Relaxed structures: amorphous SiO2/HfO2 with an oxide layer of 75% Yb and 25% Dy

Each slab has the added oxide between SiO2 below and HfO2 above. Learned potentials melted, quenched and relaxed it. DFT then relaxed only its middle, for up to 12 steps.

A slab (Dy2Hf24O108Si24Yb6), relaxed in r2SCAN:
164
Lattice="10.5 0 0 0 10.5 0 0 0 29" pbc="T T F"
O 0.8 4.905 5.121
O 2.121 7.28 5.105
O 3.674 9.359 5.411
O 4.831 1.484 5.515
O 0.813 2.128 5.467
O 10.127 7.461 5.476
O 3.021 3.514 5.582
Si 0.868 6.426 5.689
O 6.137 9.443 5.746
Si 1.425 3.586 5.87
O 0.05 10.174 5.88
Si 4.831 10.38 5.989
Si 3.241 7.932 6.077
Si 4.372 2.923 6.271
O 5.405 4.219 6.255
O 4.287 6.705 6.262
Si 9.913 8.779 6.43
O 6.742 6.724 6.498
Si 0.687 0.964 6.617
Si 6.857 8.357 6.742
O 8.355 8.876 6.66
Si 5.452 5.758 6.869
O 1.055 6.288 7.308
O 2.126 0.716 7.359
O 1.073 3.748 7.445
O 2.691 8.242 7.595
O 4.603 10.493 7.581
O 10.264 1.556 7.84
O 4.023 2.496 7.814
O 0.096 8.623 7.892
Si 3.498 0.993 8.212
Si 1.317 7.613 8.198
O 6.269 8.581 8.228
O 5.309 5.519 8.475
Si 0.381 2.865 8.6
Si 5.727 9.748 9.182
O 9.894 3.867 9.333
O 6.53 0.583 9.468
O 1.405 2.25 9.73
O 5.996 3.198 9.741
O 3.415 0.721 9.763
O 1.321 7.496 9.782
Si 5.169 4.636 9.895
O 4.808 9.046 10.251
O 3.655 4.379 10.36
Si 6.75 1.967 10.51
Si 2.01 1.008 10.58
O 1.186 10.139 10.587
O 8.341 2.354 10.651
Si 9.327 3.66 10.873
O 5.985 5.562 10.95
Si 1.199 8.532 11.055
O 8.518 5.011 11.218
O 2.646 8.308 11.735
O 0.086 3.457 11.845
Yb 2.185 3.974 11.83
Si 4.16 8.836 11.766
O 6.238 1.534 11.924
O 10.399 8.244 11.91
O 2.434 1.654 12.024
Si 7.162 5.356 12.051
O 5.062 7.798 12.533
O 4.16 10.268 12.475
O 7.41 6.778 12.838
O 6.831 4.197 13.075
Si 3.324 0.88 13.282
O 2.462 5.216 13.373
Hf 9.152 8.864 13.384
O 7.15 9.206 13.536
Si 6.32 7.79 13.556
O 9.879 0.043 13.763
Yb 6.705 2.343 13.847
O 4.32 1.965 13.916
O 2.276 0.26 14.306
Yb 0.138 1.708 14.81
O 1.92 3.142 14.864
Si 2.236 4.804 14.921
O 5.806 7.513 15.039
O 9.324 7.789 14.985
O 8.609 2.459 15.064
O 5.926 2.958 15.735
O 1.17 5.674 15.718
Hf 3.965 2.754 15.849
O 3.682 4.719 15.767
Yb 2.391 9.778 16.277
Si 9.447 8.508 16.448
Dy 6.174 9.162 16.372
O 8.253 9.617 16.449
O 4.434 0.275 16.468
O 0.971 0.912 16.555
O 0.549 8.73 16.632
Yb 7.777 3.279 16.824
Yb 1.052 6.596 17.57
O 2.911 7.88 17.635
O 9.261 7.417 17.717
O 3.397 2.546 17.759
O 9.176 4.711 18.014
O 6.302 7.498 17.983
O 9.327 2.086 18.085
O 6.371 4.765 18.097
Dy 4.387 6.118 18.06
O 6.373 2.077 18.191
O 2.474 5.147 18.335
O 6.176 10.099 18.423
O 2.571 10.408 18.408
Hf 0.647 0.802 18.494
Hf 4.467 0.902 18.546
Hf 7.82 6.138 18.594
O 9.545 10.089 18.559
Hf 7.881 0.824 18.881
O 0.989 2.431 19.52
O 0.914 7.626 19.565
Hf 9.672 3.593 19.714
Hf 2.655 3.711 19.653
Hf 2.671 8.732 19.683
Hf 6.105 3.477 19.799
O 4.357 7.563 19.82
Hf 6.087 8.623 19.833
Hf 9.711 8.619 19.88
O 4.438 2.302 19.998
O 7.929 7.535 20.029
O 4.469 4.818 20.105
O 7.922 2.337 20.171
O 7.888 4.881 20.24
O 4.385 10.059 20.201
O 0.778 4.749 20.272
O 0.878 10.062 20.266
O 7.82 10.006 20.357
O 9.631 3.647 21.878
O 2.633 3.651 21.874
O 6.13 3.652 21.875
O 2.632 8.899 21.89
O 6.13 8.9 21.89
O 9.631 8.896 21.888
O 2.632 0.925 22.077
O 6.135 0.925 22.079
O 9.633 0.919 22.082
O 2.631 6.177 22.074
O 6.137 6.177 22.079
O 9.634 6.175 22.075
Hf 0.882 5.062 22.36
Hf 4.383 5.065 22.36
Hf 7.885 5.063 22.363
Hf 0.884 10.31 22.373
Hf 4.383 10.312 22.373
Hf 7.881 10.31 22.375
Hf 2.634 2.401 23.459
Hf 6.133 2.401 23.46
Hf 9.633 2.396 23.461
Hf 2.633 7.644 23.469
Hf 6.135 7.646 23.471
Hf 9.634 7.643 23.469
O 0.885 3.691 23.83
O 4.379 3.693 23.83
O 7.879 3.689 23.832
O 0.883 8.938 23.845
O 4.381 8.938 23.845
O 7.878 8.937 23.846
O 0.883 1.252 23.891
O 4.383 1.254 23.89
O 7.883 1.251 23.895
O 0.882 6.497 23.89
O 4.383 6.498 23.889
O 7.888 6.496 23.893

A slab (Dy2Hf24O108Si24Yb6), relaxed in r2SCAN:
164
Lattice="10.5 0 0 0 10.5 0 0 0 29" pbc="T T F"
O 8.537 1.519 5.203
O 7.627 9.33 5.239
O 7.318 6.586 5.305
O 9.685 7.836 5.435
O 0.241 3.421 5.546
O 8.149 4.062 5.478
O 1.026 5.926 5.709
Si 7.677 0.293 5.934
Si 9.214 2.897 5.862
O 5.529 4.662 5.85
Si 8.112 7.9 5.87
Si 7.079 5.138 6.04
O 2.837 4.144 6.097
Si 1.261 4.443 6.347
Si 0.442 7.311 6.288
O 6.146 0.677 6.367
O 1.574 8.473 6.554
Si 4.309 4.074 6.776
O 4.557 2.524 7.088
O 8.451 0.153 7.352
O 9.367 2.627 7.46
O 7.882 7.853 7.491
O 7.405 5.312 7.631
Si 5.653 1.527 7.687
O 10.353 6.924 7.739
O 3.285 7.091 7.852
Si 2.449 8.462 7.937
O 0.984 4.418 7.967
Si 8.473 1.536 8.22
O 4.376 4.827 8.21
O 7.002 2.208 8.29
O 3.362 9.729 8.285
Si 7.291 6.694 8.48
O 5.745 7.101 8.628
Si 4.351 6.326 8.786
O 5.201 0.676 9.01
Si 0.171 7.439 9.226
O 1.508 8.323 9.232
Si 3.658 0.289 9.445
O 2.771 1.627 9.594
Si 0.882 4.487 9.575
O 8.706 1.163 9.735
O 9.54 8.476 9.704
O 8.04 6.361 9.845
O 0.486 6.051 10.095
O 10.152 3.618 10.199
O 2.3 4.068 10.254
O 4.05 6.421 10.406
Si 3.23 2.768 10.729
O 3.55 9.987 10.822
Yb 6.945 1.339 10.95
O 4.808 2.676 10.911
Si 9.349 9.103 11.188
Si 8.018 6.416 11.457
O 7.948 9.826 11.454
Si 9.411 3.627 11.659
O 0.197 9.589 11.803
O 8.246 2.626 11.966
O 8.905 5.164 11.974
Si 3.796 6.796 11.994
O 9.09 7.591 12.006
O 6.638 6.759 12.074
O 2.549 2.432 12.221
O 2.217 7.04 12.191
Si 4.176 9.871 12.291
O 5.624 0.077 12.365
O 4.518 8.258 12.462
O 0.244 3.814 12.689
Yb 0.402 6.258 12.67
Yb 6.778 8.745 12.921
O 4.282 5.698 13.092
Si 1.312 2.694 13.28
O 3.219 10.416 13.46
Yb 1.141 9.689 13.598
O 0.582 1.326 13.694
O 0.455 7.524 14.282
Yb 3.89 1.923 14.428
O 2.014 3.194 14.625
O 5.281 3.741 14.642
Si 4.792 5.332 14.621
O 7.586 9.546 14.588
O 6.079 6.303 14.996
O 0.052 9.939 15.369
O 5.604 1.277 15.475
O 8.083 4.296 15.657
O 3.67 5.431 15.756
Dy 0.593 1.476 16.037
O 2.798 1.168 16.121
Hf 6.714 3.045 16.097
O 8.475 7.175 16.054
Hf 10.471 8.076 16.082
Hf 6.762 10.274 16.157
O 8.076 1.556 16.285
Si 6.86 7.02 16.261
O 6.063 8.393 16.532
O 1.911 8.428 16.668
Yb 8.84 5.095 17.399
O 5.01 3.08 17.592
O 10.467 6.597 17.561
O 10.138 3.126 17.686
O 6.796 6.106 17.676
O 10.31 0.266 17.804
Dy 3.504 4.882 17.813
O 4.939 10.282 17.799
Hf 3.663 1.437 17.909
Hf 3.307 8.725 18.016
O 7.66 10.279 17.979
O 7.512 3.397 18.127
O 4.156 6.927 18.13
Hf 8.69 1.526 18.292
O 2.316 2.862 18.374
O 2.474 0.082 18.753
O 1.835 5.208 19.264
Hf 0.701 3.474 19.384
Hf 0.558 6.773 19.442
Hf 5.763 6.921 19.36
O 1.876 8.278 19.355
Hf 6.004 3.078 19.468
Hf 0.665 10.083 19.455
Hf 6.246 10.062 19.455
O 7.105 8.312 19.577
O 7.252 1.456 19.764
O 4.646 1.612 19.834
O 5.04 4.928 19.769
O 9.808 5.02 19.821
O 10.146 1.576 19.921
O 9.952 8.524 19.925
O 4.629 8.646 19.888
O 0.615 3.267 21.544
O 5.862 3.272 21.523
O 0.613 6.772 21.547
O 5.86 6.776 21.526
O 0.614 10.274 21.545
O 5.859 10.283 21.522
O 3.333 3.274 21.727
O 8.587 3.269 21.731
O 3.33 6.776 21.723
O 8.588 6.773 21.734
O 3.331 10.275 21.725
O 8.587 10.272 21.729
Hf 4.45 1.525 22.006
Hf 9.705 1.521 22.026
Hf 4.449 5.025 22.007
Hf 9.702 5.021 22.028
Hf 4.448 8.527 22.004
Hf 9.703 8.523 22.028
Hf 1.869 3.271 23.126
Hf 7.11 3.27 23.112
Hf 1.869 6.773 23.126
Hf 7.11 6.773 23.113
Hf 1.869 10.273 23.127
Hf 7.11 10.274 23.11
O 0.574 1.525 23.503
O 3.018 1.522 23.543
O 5.818 1.53 23.482
O 8.26 1.52 23.545
O 0.572 5.022 23.503
O 3.016 5.025 23.541
O 5.817 5.027 23.48
O 8.256 5.02 23.544
O 0.573 8.524 23.503
O 3.017 8.523 23.542
O 5.818 8.532 23.476
O 8.257 8.524 23.546

A slab (Dy2Hf24O108Si24Yb6), relaxed in r2SCAN:
164
Lattice="10.5 0 0 0 10.5 0 0 0 29" pbc="T T F"
O 0.289 7.352 5.303
O 8.168 8.371 5.302
O 5.524 9.154 5.433
O 7.539 0.433 5.461
O 8.546 5.795 5.511
O 2.95 8.216 5.508
O 7.878 3.098 5.837
Si 9.219 7.242 5.836
Si 7.068 9.426 5.903
O 3.415 0.221 6.163
O 9.895 1.526 6.23
O 10.325 4.081 6.208
Si 1.636 7.568 6.229
Si 4.06 9.236 6.162
Si 8.265 1.59 6.338
Si 8.732 4.411 6.33
O 1.94 2.366 6.357
Si 0.412 2.685 6.773
O 2.099 6.208 7.002
Si 2.875 1.327 7.207
O 1.203 8.597 7.419
O 9.375 7.399 7.453
O 7.112 9.356 7.535
O 4.313 8.902 7.714
O 7.849 1.303 7.917
O 4.19 2.051 7.853
O 8.316 4.594 7.873
Si 10.303 8.498 8.217
O 9.588 9.929 8.167
O 1.874 0.763 8.397
O 0.317 2.795 8.402
O 5.764 4.244 8.402
O 3.12 4.274 8.427
Si 2.657 5.803 8.477
Si 8.041 10.284 8.503
Si 4.426 3.384 8.756
O 3.954 6.67 8.933
Si 7.293 3.999 8.956
Si 4.399 8.202 9.184
Si 0.75 1.509 9.262
O 1.484 6.051 9.553
O 10.316 8.056 9.738
O 5.819 8.362 9.932
O 7.567 10.244 10.013
O 3.255 8.714 10.201
O 4.408 2.973 10.294
O 7.756 3.343 10.25
O 0.145 1.356 10.644
Si 0.579 6.922 10.601
Si 6.591 9.359 11.042
O 10.158 5.916 11.361
O 1.367 7.797 11.7
Si 2.958 8.013 11.658
O 5.464 10.325 11.694
Si 4.096 2.607 11.849
O 3.509 6.49 11.868
O 3.327 1.187 11.977
O 7.461 8.669 12.136
Dy 9.471 2.4 12.357
O 3.2 3.822 12.47
O 5.507 2.488 12.599
O 3.501 9.017 12.758
Si 4.212 10.484 12.762
O 8.151 6.018 12.925
Si 9.732 5.774 12.964
Si 3.39 5.383 13.076
O 7.759 3.344 13.207
O 7.956 0.92 13.303
O 10.365 4.275 13.287
Si 6.805 2.054 13.502
O 0.41 1.728 13.82
O 4.754 5.451 13.88
O 10.12 7.035 13.949
O 2.081 5.554 14.007
Yb 6.787 5.012 14.103
Yb 8.078 8.181 14.102
O 4.51 0.449 14.235
O 1.404 9.591 14.464
Hf 1.421 3.51 14.734
Si 0.967 0.558 14.906
O 6.723 7.016 14.954
O 6.382 2.13 15.061
Yb 1.339 7.595 15.099
O 2.186 1.551 15.419
O 3.335 7.759 15.688
O 7.369 9.666 15.731
Yb 8.256 1.09 15.832
Yb 4.362 1.86 15.85
O 3.145 3.857 15.846
O 10.207 0.299 15.913
Yb 4.988 6.534 15.912
O 0.119 3.716 16.063
O 6.405 4.634 16.122
O 1.085 8.067 17.2
Dy 3.239 9.184 17.332
O 5.023 0.313 17.404
O 8.275 2.754 17.475
O 5.254 8.092 17.481
O 8.582 8.126 17.599
O 1.428 5.48 17.653
Hf 6.869 9.287 17.705
O 8.472 0.19 17.814
Hf 3.162 4.335 17.846
O 4.856 5.553 17.826
O 1.476 0.025 17.85
O 4.686 2.894 17.902
O 8.557 5.291 17.883
Hf 10.267 4.138 18.003
Hf 6.776 4.19 17.977
Hf 10.232 9.415 17.955
O 1.842 2.978 18.348
O 3.192 7.928 19.133
Hf 5.091 1.37 19.201
Hf 1.461 6.813 19.189
Hf 8.531 6.829 19.224
Hf 1.368 1.345 19.295
Hf 8.391 1.584 19.251
O 10.108 2.641 19.335
Hf 5.034 6.926 19.274
O 6.814 7.96 19.401
O 6.694 2.681 19.463
O 10.297 7.992 19.451
O 6.667 0.117 19.596
O 10.167 0.147 19.704
O 3.268 0.576 19.709
O 3.142 5.393 19.715
O 10.309 5.444 19.7
O 6.699 5.463 19.669
O 1.475 1.378 21.357
O 4.972 1.375 21.355
O 8.475 1.373 21.355
O 1.468 6.626 21.351
O 4.974 6.623 21.353
O 8.477 6.623 21.353
O 1.473 4.1 21.546
O 4.975 4.098 21.547
O 8.474 4.095 21.542
O 4.974 9.348 21.545
O 8.474 9.347 21.544
O 1.475 9.352 21.548
Hf 3.224 5.215 21.834
Hf 6.726 5.215 21.835
Hf 10.223 5.217 21.835
Hf 3.225 10.468 21.839
Hf 6.725 10.465 21.837
Hf 10.225 10.468 21.838
Hf 1.473 2.632 22.939
Hf 4.974 2.63 22.938
Hf 8.474 2.631 22.937
Hf 1.472 7.88 22.936
Hf 4.973 7.88 22.935
Hf 8.474 7.88 22.936
O 3.225 1.341 23.312
O 6.723 1.339 23.307
O 10.224 1.34 23.311
O 3.22 6.59 23.302
O 6.726 6.589 23.305
O 10.223 6.589 23.309
O 3.223 3.782 23.364
O 6.725 3.781 23.365
O 10.222 3.782 23.364
O 3.224 9.03 23.365
O 6.723 9.03 23.364
O 10.223 9.031 23.365

A slab (Dy2Hf24O108Si24Yb6), relaxed in r2SCAN:
164
Lattice="10.5 0 0 0 10.5 0 0 0 29" pbc="T T F"
O 8.62 4.161 5.152
O 5.714 4.137 5.344
O 0.747 5.16 5.31
O 2.702 7.331 5.437
O 5.277 7.773 5.624
O 3.892 2.138 5.772
Si 7.195 4.681 5.822
O 7.341 6.293 5.761
O 3.81 9.864 5.949
Si 10.064 4.243 5.972
Si 2.022 5.938 6.027
O 3.202 4.806 6.06
Si 4.367 3.67 6.195
Si 3.845 8.242 6.192
O 0.061 2.708 6.321
O 7.486 8.92 6.41
Si 6.628 7.547 6.478
O 9.301 0.423 6.59
Si 3.911 0.792 6.73
Si 8.727 9.537 7.241
O 9.757 8.275 7.323
Si 9.943 1.676 7.445
O 7.202 4.192 7.36
O 9.688 4.899 7.423
O 1.394 6.51 7.409
O 2.667 0.768 7.741
O 5.21 1.019 7.726
O 4.679 3.568 7.784
O 3.847 7.892 7.796
O 6.277 7.185 8.045
Si 0.535 7.675 8.13
Si 8.517 4.153 8.28
O 8.979 2.593 8.397
O 1.433 8.998 8.374
O 0.371 0.977 8.576
Si 5.148 2.332 8.713
O 8.257 10.079 8.692
Si 1.675 0.043 8.778
Si 4.896 7.31 8.902
O 6.546 2.352 9.484
O 10.485 6.968 9.479
O 8.432 5.144 9.575
O 3.979 2.22 9.815
O 2.229 0.37 10.264
Si 9.186 6.45 10.332
O 4.594 6.974 10.349
Si 8.332 9.502 10.252
O 8.247 7.847 10.361
O 1.442 2.957 10.649
Si 2.645 1.916 10.725
Si 7.119 1.533 10.771
O 7.055 10.384 10.783
O 9.658 10.008 11.024
O 8.535 2.115 11.127
O 9.634 5.743 11.715
Dy 10.122 3.339 11.781
O 4.718 4.24 11.854
O 6.097 1.844 12.03
O 3.337 1.928 12.24
Si 10.123 0.033 12.53
Si 4.733 2.784 12.45
Yb 4.084 6.231 12.49
O 0.279 1.514 12.745
O 0.951 9.626 12.797
O 2.122 7.129 12.87
O 8.813 10.462 13.524
O 5.497 7.171 13.616
Si 1.392 8.312 13.66
O 8.564 3.084 13.821
O 1.111 4.35 13.931
Yb 9.899 6.036 13.933
Hf 7.17 1.692 14.005
O 5.157 2.589 14.016
O 8.073 7.087 14.107
O 3.833 5.062 14.281
O 10.455 7.942 14.339
Dy 1.404 2.099 14.637
Si 6.587 6.827 14.73
Si 2.34 4.873 14.945
O 2.302 8.839 14.896
Yb 8.542 9.06 15.344
O 7.042 0.26 15.371
O 6.408 5.314 15.421
O 2.811 3.469 15.713
Hf 4.944 3.814 15.705
O 6.774 2.694 15.795
O 2.513 0.702 15.867
O 9.747 5.408 15.93
O 2.055 6.081 15.933
Yb 8.799 3.503 15.963
O 10.334 2.06 16.053
O 6.739 7.76 16.081
Si 1.727 9.77 16.061
O 0.104 9.914 16.214
O 4.724 2.231 17.107
Hf 6.56 1.105 17.251
O 2.284 9.429 17.532
O 8.354 2.043 17.632
O 4.817 4.909 17.56
O 8.239 10.02 17.561
Yb 6.805 6.169 17.678
Hf 9.981 0.879 17.755
O 8.294 4.595 17.795
O 5.036 10.259 17.767
Hf 3.307 0.914 17.883
O 1.211 4.391 17.893
Hf 10.113 5.739 17.921
Yb 2.806 5.954 17.968
O 8.761 7.247 18.139
O 1.367 1.393 18.207
O 0.973 7.085 18.508
O 6.43 7.713 19.05
O 6.422 2.319 19.094
O 3.441 7.659 19.138
Hf 8.216 8.857 19.207
O 3.307 2.344 19.33
Hf 4.877 3.65 19.261
Hf 1.637 8.733 19.313
Hf 4.956 8.983 19.335
Hf 1.338 3.135 19.369
Hf 8.22 3.337 19.351
O 10.204 9.745 19.447
O 9.967 2.214 19.462
O 3.139 4.811 19.779
O 6.589 4.823 19.756
O 9.987 4.819 19.776
O 6.693 10.106 19.833
O 3.165 10.181 19.762
O 1.377 3.672 21.39
O 4.876 3.677 21.388
O 8.384 3.672 21.39
O 1.38 8.921 21.398
O 4.879 8.926 21.396
O 8.388 8.92 21.399
O 1.376 0.949 21.593
O 8.38 0.947 21.592
O 4.878 0.951 21.587
O 1.379 6.2 21.591
O 4.88 6.204 21.583
O 8.381 6.2 21.588
Hf 3.13 5.089 21.872
Hf 6.629 5.09 21.871
Hf 10.13 5.087 21.876
Hf 3.126 10.337 21.88
Hf 6.628 10.338 21.88
Hf 10.13 10.335 21.884
Hf 1.377 2.426 22.978
Hf 4.877 2.427 22.972
Hf 8.378 2.424 22.976
Hf 1.38 7.672 22.982
Hf 4.881 7.673 22.978
Hf 8.383 7.671 22.981
O 3.127 3.722 23.346
O 6.626 3.721 23.342
O 3.128 1.281 23.402
O 6.626 1.28 23.4
O 10.126 1.279 23.406
O 10.127 3.72 23.352
O 3.133 6.527 23.4
O 6.63 6.527 23.399
O 10.129 6.525 23.404
O 3.128 8.969 23.354
O 6.631 8.969 23.352
O 10.133 8.967 23.361

A slab (Dy2Hf24O108Si24Yb6), relaxed in r2SCAN:
164
Lattice="10.5 0 0 0 10.5 0 0 0 29" pbc="T T F"
O 6.755 5.609 5.396
O 3.919 6.022 5.386
O 9.316 6.219 5.404
O 10.026 8.776 5.403
O 8.464 3.611 5.571
O 1.366 6.71 5.569
O 8.96 0.891 5.785
Si 8.218 5.173 5.97
Si 10.4 7.28 5.971
O 2.693 2.35 6.083
O 5.055 3.831 6.137
Si 5.292 5.45 6.07
O 0.951 0.298 6.25
Si 9.948 10.167 6.253
Si 2.692 6.386 6.421
Si 8.991 2.382 6.49
O 4.995 1.237 6.778
Si 1.38 1.749 6.849
Si 4.161 2.634 6.755
O 0.071 2.704 6.762
O 3.12 7.67 7.315
O 5.401 6.365 7.437
O 5.299 9.043 7.389
O 2.547 5.173 7.514
O 8.339 5.241 7.589
O 10.437 7.407 7.601
O 8.08 2.36 7.843
O 9.418 9.768 7.751
Si 5.199 0.071 7.904
Si 4.609 7.704 7.972
O 3.86 3.095 8.277
O 1.715 1.569 8.412
O 6.625 0.3 8.611
Si 9.597 8.398 8.601
Si 3.162 4.442 8.841
O 3.906 0.121 8.882
O 8.208 7.57 8.87
Si 8.342 5.941 9.029
Si 7.34 1.694 9.114
Si 2.821 1.168 9.597
O 4.624 7.653 9.563
O 6.352 2.865 9.69
O 4.467 4.91 9.696
O 9.762 5.439 9.717
O 1.921 4.546 9.864
O 7.102 5.4 9.93
O 10.128 8.565 10.122
O 8.337 1.231 10.299
Si 5.932 4.329 10.276
O 3.44 2.324 10.526
O 0.039 2.986 10.462
Si 0.377 4.587 10.502
O 1.628 0.605 10.666
Si 4.202 7.598 11.116
Si 0.814 1.856 11.333
O 3.16 6.419 11.51
O 3.602 9.052 11.562
Si 9.586 8.367 11.71
Si 8.6 0.728 11.805
Yb 3.339 4.115 11.775
O 5.557 4.415 11.845
O 0.718 5.048 12.006
O 8.541 9.64 11.957
O 8.697 7.095 12.103
O 5.533 7.548 12.14
O 10.153 1.101 12.232
O 1.696 2.509 12.52
O 0.506 8.491 12.557
O 7.587 1.469 12.833
O 8.076 4.199 12.924
Yb 7.042 6.018 13.011
Yb 1.698 6.74 13.095
Hf 4.665 9.149 13.277
Dy 1.619 10.489 13.55
O 3.825 0.407 13.69
Si 7.631 2.895 13.725
O 2.899 4.768 13.75
Dy 0.547 3.721 14.018
O 3.241 8.052 14.021
O 6.236 2.913 14.546
O 0.186 5.899 14.534
O 8.993 2.657 14.662
O 5.667 5.809 14.816
O 10.059 9.791 14.811
O 0.996 1.59 15.049
O 5.273 9.328 15.228
Yb 5.261 1.167 15.314
Hf 4.184 4.651 15.332
O 8.222 6.353 15.471
O 1.895 9.407 15.628
Hf 9.364 1.007 15.725
O 3.723 2.605 15.83
Si 9.765 6.244 15.802
O 1.565 4.145 15.957
O 7.503 0.526 16.08
O 3.028 6.338 16.108
Hf 3.669 8.29 16.092
Si 0.367 9.131 16.068
O 0.117 7.548 16.487
Hf 1.926 2.345 16.732
O 10.092 5.25 17.116
Yb 6.685 6.118 17.051
O 4.945 4.775 17.244
O 10.169 1.942 17.284
O 10.142 9.863 17.317
O 5.129 0.673 17.385
Hf 1.681 5.599 17.407
O 5.266 7.828 17.393
Yb 6.698 9.672 17.595
O 2.894 8.719 17.87
O 7.913 7.79 17.961
O 2.388 3.915 18.247
O 2.362 1.198 18.322
O 7.669 4.735 18.396
O 2.842 6.257 18.949
Hf 9.895 0.891 19.014
Hf 4.152 0.988 19.035
Hf 9.397 4.614 19.034
Hf 9.424 8.325 19.034
O 8.272 10.22 19.004
Hf 4.175 4.6 19.059
Hf 4.132 7.871 19.121
O 4.957 2.766 19.532
O 10.316 6.434 19.454
O 10.245 2.847 19.614
O 5.333 6.241 19.599
O 5.152 9.714 19.55
O 0.293 9.743 19.667
O 4.049 1.058 21.209
O 9.3 1.064 21.207
O 4.053 4.559 21.209
O 9.303 4.565 21.208
O 4.055 8.064 21.212
O 9.306 8.057 21.21
O 1.324 1.058 21.403
O 6.574 1.06 21.406
O 1.328 4.559 21.405
O 6.578 4.56 21.404
O 1.333 8.058 21.403
O 6.58 8.057 21.405
Hf 0.21 2.809 21.69
Hf 5.46 2.81 21.693
Hf 0.212 6.31 21.694
Hf 5.464 6.309 21.694
Hf 0.213 9.807 21.69
Hf 5.461 9.808 21.694
Hf 2.795 1.057 22.792
Hf 8.045 1.059 22.791
Hf 2.796 4.556 22.793
Hf 8.047 4.559 22.793
Hf 2.799 8.058 22.795
Hf 8.049 8.058 22.793
O 1.646 2.807 23.219
O 4.087 2.808 23.162
O 6.897 2.811 23.22
O 9.337 2.812 23.159
O 1.649 6.309 23.223
O 4.09 6.306 23.163
O 6.9 6.308 23.222
O 9.341 6.309 23.165
O 1.648 9.807 23.219
O 4.09 9.81 23.167
O 6.899 9.807 23.22
O 9.339 9.811 23.158

A slab (Dy2Hf24O108Si24Yb6), relaxed in r2SCAN:
164
Lattice="10.5 0 0 0 10.5 0 0 0 29" pbc="T T F"
O 10.09 9.16 5.298
O 9.346 1.275 5.382
O 10.116 6.56 5.367
O 9.196 4.045 5.513
O 2.081 8.043 5.607
Si 0.441 7.893 5.879
O 7.469 5.895 6.048
Si 9.2 10.285 6.074
Si 9.087 5.543 6.159
O 4.703 9.292 6.198
O 7.614 9.796 6.17
Si 9.341 2.633 6.303
O 5.853 1.203 6.364
O 4.55 5.86 6.354
Si 3.198 8.731 6.679
Si 6.062 10.117 6.709
O 5.995 3.833 6.825
Si 6.083 5.442 6.821
O 0.166 2.857 7.205
Si 6.465 2.39 7.307
O 8.076 2.392 7.282
O 2.293 9.936 7.274
O 0.282 7.858 7.521
O 10.027 10.475 7.479
O 1.754 5.787 7.622
Si 3.392 6.002 7.556
O 9.614 5.577 7.735
O 3.493 7.612 7.832
Si 1.002 10.329 8.173
O 6.267 6.156 8.264
Si 0.398 6.431 8.331
O 6.15 9.936 8.326
O 3.85 4.76 8.525
Si 0.568 2.601 8.747
O 1.461 1.271 8.755
O 6.029 2.026 8.825
O 1.429 3.822 9.341
Si 6.308 0.573 9.468
O 0.933 9.384 9.497
O 9.792 2.379 9.727
Si 2.968 4.156 9.8
Si 6.742 6.099 9.826
O 7.84 0.577 9.912
O 0.645 6.75 9.896
O 3.581 2.683 10.179
O 8.239 5.649 10.159
O 6.538 7.604 10.463
Si 0.817 8.253 10.613
O 5.189 0.518 10.65
Si 8.944 1.437 10.724
O 5.744 5.067 10.675
O 2.926 5.159 11.036
Si 4.285 1.735 11.249
O 9.799 8.192 11.305
O 9.861 0.272 11.415
O 1.993 8.416 11.716
O 8.31 2.252 11.932
Yb 9.205 5.94 11.95
Si 6.67 8.085 12.016
O 5.293 2.794 12.121
Si 5.729 4.403 12.14
O 7.574 9.462 12.083
Si 9.211 9.478 12.16
O 3.409 1.133 12.471
Dy 2.945 6.535 12.657
O 5.26 7.851 12.764
O 7.156 4.593 12.894
O 7.693 7.1 12.902
O 0.683 6.402 12.99
O 4.724 5.085 13.264
O 9.811 4.444 13.61
O 9.931 9.41 13.587
Yb 2.426 9.817 13.601
Yb 8.304 2.991 13.797
Yb 4.553 2.107 14.182
Si 0.404 5.459 14.273
Yb 6.181 6.378 14.288
O 1.913 4.868 14.593
O 2.913 7.93 14.554
O 3.882 0.308 14.943
O 6.471 2.571 15.005
O 7.618 9.983 15.095
O 1.224 0.169 15.162
Hf 9.607 10.386 15.325
O 9.461 1.867 15.393
O 10.249 6.099 15.599
O 3.214 2.871 15.669
O 5.579 8.053 15.656
O 7.102 5.193 15.872
Si 2.671 4.391 15.985
Si 6.919 8.935 16.116
O 3.771 5.576 16.324
O 8.103 7.814 16.345
Hf 2.728 0.777 16.505
Hf 3.542 7.653 16.451
Hf 6.874 3.335 16.761
Hf 8.725 6.011 16.875
O 2.554 9.338 17.072
O 8.877 3.981 17.167
O 1.562 4.304 17.161
O 9.574 10.318 17.294
Hf 9.753 2.209 17.442
O 6.598 9.725 17.498
O 1.269 1.577 17.743
O 7.798 1.763 17.672
O 5.15 3.514 17.68
O 4.242 0.78 17.933
O 2.04 6.982 17.988
O 4.687 7.766 18.185
O 7.24 6.275 18.522
O 9.914 6.429 18.675
Yb 1.268 8.778 18.686
Hf 8.106 0.088 18.941
Hf 1.336 5.285 18.858
Dy 5.022 5.571 18.873
Hf 4.973 9.618 18.904
O 9.733 1.273 19.361
Hf 4.963 2.307 19.352
O 6.291 0.848 19.521
O 0.192 3.674 19.465
O 3.062 4.734 19.649
Hf 1.17 1.876 19.742
Hf 8.383 7.237 19.719
O 9.68 8.973 19.685
O 6.236 3.931 19.823
O 6.85 8.88 19.792
O 3.007 9.395 19.756
O 3.077 2.091 19.934
O 1.267 0.29 21.353
O 4.779 0.285 21.358
O 8.279 0.289 21.355
O 1.262 5.538 21.35
O 4.778 5.535 21.352
O 8.266 5.54 21.353
O 1.268 3.014 21.544
O 4.77 3.009 21.542
O 8.268 3.013 21.546
O 1.273 8.264 21.54
O 4.775 8.261 21.545
O 8.274 8.263 21.55
Hf 3.019 4.128 21.831
Hf 6.519 4.132 21.836
Hf 10.017 4.132 21.834
Hf 3.024 9.38 21.837
Hf 6.526 9.38 21.839
Hf 10.023 9.384 21.837
Hf 1.268 1.547 22.935
Hf 4.771 1.547 22.937
Hf 8.271 1.547 22.937
Hf 1.27 6.798 22.93
Hf 4.773 6.794 22.934
Hf 8.272 6.795 22.938
O 3.021 0.256 23.304
O 6.527 0.257 23.308
O 10.024 0.256 23.311
O 3.02 5.505 23.296
O 6.521 5.505 23.31
O 10.017 5.506 23.306
O 3.02 2.696 23.362
O 6.517 2.698 23.366
O 10.018 2.699 23.364
O 3.021 7.945 23.362
O 6.521 7.947 23.367
O 10.026 7.947 23.364
